Relaxed surfaces of Zn3Ga3N5 (P2/m)

Miller indices refer to the conventional cell with roughly a = 5.7 Å, b = 3.3 Å, c = 13.8 Å, beta = 98.0°. A slab's termination, or an adsorbate's site, needn't be the most stable one. Unless it was free, the lattice is the bulk crystal's, which may come from another functional.

A (001) slab (6 Ga, 10 N and 6 Zn atoms), relaxed in r2SCAN:
22
Lattice="3.2618 0 0 0 5.6741 0 0 0 25.8473" pbc="T T F"
Zn 1.631 4.733 7.106
Ga 0 1.867 7.22
N 0 0.03 7.396
N 1.631 2.801 7.382
Ga 0 5.657 9.427
Ga 1.631 2.854 9.485
N 0 1.889 9.928
N 1.631 4.728 9.958
Zn 0 1.887 11.964
Zn 1.631 4.733 11.966
N 0 0 12.924
N 1.631 2.837 12.924
Zn 1.631 0.941 13.882
Zn 0 3.787 13.884
N 1.631 0.946 15.889
N 0 3.785 15.919
Ga 0 0.018 16.421
Ga 1.631 2.82 16.362
N 1.631 2.873 18.466
N 0 5.644 18.451
Ga 0 3.807 18.627
Zn 1.631 0.941 18.741
